Relaxed structures: PtGa with Cu on 1 of 12 Pt sites and Al on 4 of 12 Ga sites

The cell and atoms relaxed within their starting symmetry. The learned potential PET-MAD chose the sites of any additives.

The crystal (Al4CuGa8Pt11), relaxed in r2SCAN:
{"group": "P3", "cell": {"a": 6.921, "c": 8.491}, "sites": [["Al", "1c", "2/3", "1/3", 0.4291], ["Al", "3d", 0.4381, 0.3742, 0.9717], ["Cu", "1a", 0, 0, 0.3985], ["Ga", "1a", 0, 0, 0.0939], ["Ga", "1b", "1/3", "2/3", 0.7542], ["Ga", "3d", 0.1029, 0.7051, 0.2979], ["Ga", "3d", 0.2783, 0.2338, 0.6386], ["Pt", "1b", "1/3", "2/3", 0.0622], ["Pt", "1c", "2/3", "1/3", 0.7411], ["Pt", "3d", 0.0365, 0.2703, 0.8687], ["Pt", "3d", 0.0665, 0.4173, 0.5277], ["Pt", "3d", 0.3945, 0.104, 0.2024]]}
